Relaxed structures: LaGaO3/LaAl0.75Y0.25O3 on NdGaO3(001)

Each layer is strained to the substrate's lattice, and an alloy is one ordered cell. In a superlattice, the layers' middles were held while the interfaces relaxed.

Bulk LaGaO3, strained in its (001) plane, started from a⁻a⁻c⁺ tilts (LaGaO3), relaxed in r2SCAN:
{"group": "Pnma", "cell": {"a": 5.47, "b": 7.843, "c": 5.47}, "sites": [["Ga", "4a", 0, 0, 0], ["La", "4c", 0.021, 0.75, 0.4942], ["O", "4c", 0.0079, 0.25, 0.0668], ["O", "8d", 0.224, 0.0361, 0.7245]]}

Bulk LaGaO3, strained in its (001) plane, started from a⁻a⁻c⁻ tilts (LaGaO3), relaxed in r2SCAN:
{"group": "C2/c", "cell": {"a": 9.495, "b": 5.47, "c": 5.47, "beta": 124.38}, "sites": [["Ga", "4c", 0.25, 0.25, 0], ["La", "4e", 0, 0.2511, 0.25], ["O", "4e", 0, 0.302, 0.75], ["O", "8f", 0.2248, 0.0379, 0.6868]]}

Bulk LaAl0.75Y0.25O3, strained in its (001) plane, started from a⁻a⁻c⁺ tilts (LaAl0.75Y0.25O3), relaxed in r2SCAN:
{"group": "P-1", "cell": {"a": 5.47, "b": 5.47, "c": 7.945, "alpha": 90.16, "beta": 90.55, "gamma": 90.0}, "sites": [["Al", "1a", 0, 0, 0], ["Al", "1b", 0, 0, 0.5], ["Al", "1e", 0.5, 0.5, 0], ["La", "2i", 0.0071, 0.5019, 0.2364], ["La", "2i", 0.4861, 0.0016, 0.762], ["O", "2i", 0.0108, 0.9394, 0.7588], ["O", "2i", 0.171, 0.287, 0.5325], ["O", "2i", 0.2454, 0.7475, 0.0307], ["O", "2i", 0.252, 0.2451, 0.9743], ["O", "2i", 0.2897, 0.832, 0.4694], ["O", "2i", 0.4962, 0.5547, 0.7719], ["Y", "1h", 0.5, 0.5, 0.5]]}

Bulk LaAl0.75Y0.25O3, strained in its (001) plane, started from a⁻a⁻c⁻ tilts (LaAl0.75Y0.25O3), relaxed in r2SCAN:
{"group": "P-1", "cell": {"a": 5.47, "b": 5.47, "c": 7.944, "alpha": 90.16, "beta": 90.56, "gamma": 90.0}, "sites": [["Al", "1a", 0, 0, 0], ["Al", "1b", 0, 0, 0.5], ["Al", "1e", 0.5, 0.5, 0], ["La", "2i", 0.007, 0.5019, 0.2365], ["La", "2i", 0.4863, 0.0015, 0.7621], ["O", "2i", 0.0112, 0.9395, 0.7587], ["O", "2i", 0.1709, 0.2871, 0.5322], ["O", "2i", 0.2451, 0.7474, 0.0309], ["O", "2i", 0.2522, 0.2449, 0.9746], ["O", "2i", 0.2897, 0.832, 0.4692], ["O", "2i", 0.4957, 0.5546, 0.7719], ["Y", "1h", 0.5, 0.5, 0.5]]}

A superlattice of the two layers (8 Al, 13 Ga, 24 La, 72 O and 3 Y atoms), relaxed in r2SCAN:
120
Lattice="5.47 0 0 0 5.47 0 -0.0602 0.2112 47.3351" pbc="T T T"
O 4.109 1.314 0.207
O 4.182 4.102 0.223
O 2.4 2.77 1.819
La 2.765 5.426 1.85
O 0.369 0.078 1.895
La 5.451 2.656 1.879
O 3.911 0.98 3.666
O 4.542 3.926 3.705
Al 0.001 0.035 3.96
Y 2.728 2.769 3.97
O 0.917 1.618 4.226
O 1.557 4.566 4.252
O 5.111 5.469 6.027
La 2.706 0.099 6.069
O 3.023 2.811 6.131
La -0.003 2.873 6.051
O 1.36 1.417 7.7
O 1.319 4.166 7.74
Al 5.448 0.077 7.944
Al 2.713 2.812 7.944
O 4.107 1.457 8.149
O 4.066 4.207 8.188
La 2.719 0.056 9.822
O 2.409 2.809 9.756
La 5.434 2.754 9.835
O 0.304 0.154 9.861
O 3.868 1.048 11.658
O 4.519 3.998 11.673
Al 5.437 0.115 11.916
Y 2.702 2.85 11.916
O 0.886 1.702 12.16
O 1.536 4.652 12.175
O 5.1 0.076 13.972
La 2.686 0.174 14.01
La 5.44 2.946 13.998
O 2.995 2.892 14.077
O 1.331 1.501 15.631
O 1.305 4.252 15.667
Al 5.431 0.153 15.875
Al 2.687 2.892 15.879
O 4.077 1.525 16.085
O 4.056 4.276 16.122
La 2.705 0.134 17.74
O 2.37 2.897 17.681
O 0.303 0.236 17.789
La 5.408 2.827 17.759
O 3.864 1.16 19.518
O 4.476 4.101 19.545
Al 5.407 0.205 19.804
Y 2.681 2.944 19.833
O 0.879 1.77 20.104
O 1.481 4.715 20.139
O 4.998 0.132 21.857
La 2.623 0.332 21.931
La 5.434 3.103 21.902
O 3.034 2.894 21.982
O 1.146 1.719 23.564
O 1.423 4.454 23.57
Ga 5.383 0.217 23.837
Ga 2.665 2.944 23.889
O 3.894 1.437 24.165
O 4.16 4.187 24.163
O 0.304 0.258 25.807
La 5.367 2.835 25.811
O 2.294 2.985 25.813
La 2.694 5.572 25.823
O 3.911 1.452 27.48
O 4.162 4.185 27.478
Ga 5.407 0.212 27.753
Ga 2.669 2.947 27.762
O 1.178 1.708 28.041
O 1.43 4.443 28.04
O 5.042 0.169 29.704
La 2.644 0.322 29.705
O 3.039 2.906 29.707
La -0.032 3.058 29.704
O 1.168 1.721 31.367
O 1.447 4.456 31.367
Ga 5.41 0.211 31.65
Ga 2.675 2.946 31.65
O 3.903 1.436 31.933
O 4.182 4.171 31.933
O 0.305 0.254 33.611
La 5.378 2.831 33.611
O 2.31 2.989 33.611
La 2.707 5.566 33.611
O 3.903 1.436 35.288
O 4.182 4.171 35.288
Ga 5.41 0.211 35.571
Ga 2.675 2.946 35.571
O 1.168 1.721 35.854
O 1.447 4.456 35.854
O 5.045 0.168 37.532
La 2.643 0.326 37.532
O 3.04 2.903 37.532
La -0.028 3.061 37.532
O 1.164 1.725 39.211
O 1.451 4.46 39.212
Ga 5.409 0.21 39.494
Ga 2.676 2.945 39.49
O 3.898 1.43 39.774
O 4.186 4.164 39.775
O 2.313 2.985 41.45
O 0.301 0.255 41.454
La 5.378 2.827 41.455
La 2.704 5.564 41.452
O 3.901 1.428 43.142
O 4.182 4.167 43.138
Ga 5.41 0.202 43.429
Ga 2.672 2.937 43.402
O 1.172 1.712 43.688
O 1.443 4.446 43.685
La 2.658 0.282 45.361
O 3.032 2.93 45.353
La -0.027 3.02 45.373
O 5.065 5.652 45.395
O 1.258 1.586 47.016
O 1.317 4.385 47.028
Al -0.044 0.219 47.306
Ga 2.681 2.959 47.262
